Relaxed point defects in ZnAsNaCa3Se3 (P4/nmm)

Each is one defect in a periodic cell, named by the atoms that it adds and removes. Nearby atoms may have rearranged, and its site needn't be the most stable one. Unless it was free, the lattice is the bulk crystal's, which may come from another functional.

One Se vacancy (As10Ca30Na10Se29Zn10), relaxed in r2SCAN+rVV10:
89
Lattice="8.3239 -4.1619 0 4.1619 8.3239 0 0 0 24.7765" pbc="T T T"
As 1.04 1.04 1.522
As 5.191 1.041 1.511
As 9.364 1.029 1.511
As 5.203 5.214 1.511
As 9.376 5.202 1.511
Na 3.121 -1.037 2.278
Na 7.284 -1.044 2.278
Na 3.118 3.121 2.278
Na 7.283 3.121 2.277
Na 11.449 3.122 2.278
Se 3.121 -1.04 5.033
Se 7.284 -1.04 5.033
Ca 1.04 1.04 4.965
Ca 5.202 1.041 4.959
Ca 9.364 1.04 4.959
Se 3.121 3.121 5.033
Se 7.283 3.121 5.031
Se 11.445 3.122 5.033
Ca 5.202 5.203 4.959
Ca 9.365 5.202 4.959
Se 5.202 1.04 7.947
Se 9.365 1.041 7.947
Se 5.202 5.202 7.947
Se 9.364 5.203 7.947
Ca 3.121 -1.04 7.969
Ca 7.284 -1.041 7.969
Se 1.04 1.04 7.95
Ca 3.121 3.121 7.969
Ca 7.283 3.121 7.967
Ca 11.445 3.122 7.969
Se 3.12 -1.04 10.931
Se 7.285 -1.041 10.931
Ca 1.04 1.04 10.922
Ca 5.203 1.04 10.914
Ca 9.365 1.041 10.914
Se 3.121 3.12 10.931
Se 7.283 3.121 10.927
Se 11.446 3.123 10.931
Ca 5.202 5.202 10.914
Ca 9.364 5.203 10.914
Ca 3.118 -1.039 13.893
Ca 7.287 -1.042 13.893
Se 1.04 1.04 13.904
Se 5.203 1.038 13.881
Se 9.367 1.042 13.881
Ca 3.12 3.118 13.893
Ca 7.283 3.121 13.886
Ca 11.447 3.125 13.893
Se 5.2 5.201 13.881
Se 9.363 5.205 13.881
Ca 5.204 1.04 16.83
Ca 9.365 1.042 16.83
Ca 5.202 5.201 16.83
Ca 9.363 5.203 16.83
Se 3.113 -1.033 16.872
Se 7.292 -1.048 16.872
Ca 1.04 1.04 16.88
Se 3.114 3.113 16.872
Se 7.283 3.121 16.853
Se 11.453 3.13 16.872
Ca 3.127 -1.047 19.846
Ca 7.278 -1.034 19.846
Se 5.197 1.039 19.752
Se 9.366 1.035 19.752
Ca 3.128 3.127 19.846
Ca 7.283 3.121 19.836
Ca 11.439 3.116 19.846
Se 5.201 5.208 19.752
Se 9.37 5.204 19.752
Na 1.04 1.04 22.158
Na 5.201 1.044 22.493
Na 9.361 1.039 22.493
Na 5.206 5.204 22.493
Na 9.366 5.199 22.493
As 3.12 -1.037 23.209
As 7.285 -1.044 23.209
As 3.118 3.12 23.209
As 7.283 3.121 23.231
As 11.449 3.123 23.209
Zn 7.311 -3.122 24.733
Zn 9.364 -1.068 24.733
Zn 3.094 1.041 24.733
Zn 5.203 7.311 24.733
Zn 5.202 -1.04 24.756
Zn 7.28 1.033 24.764
Zn 5.195 3.125 24.764
Zn 9.371 3.118 24.764
Zn 3.121 5.202 24.756
Zn 7.287 5.21 24.764
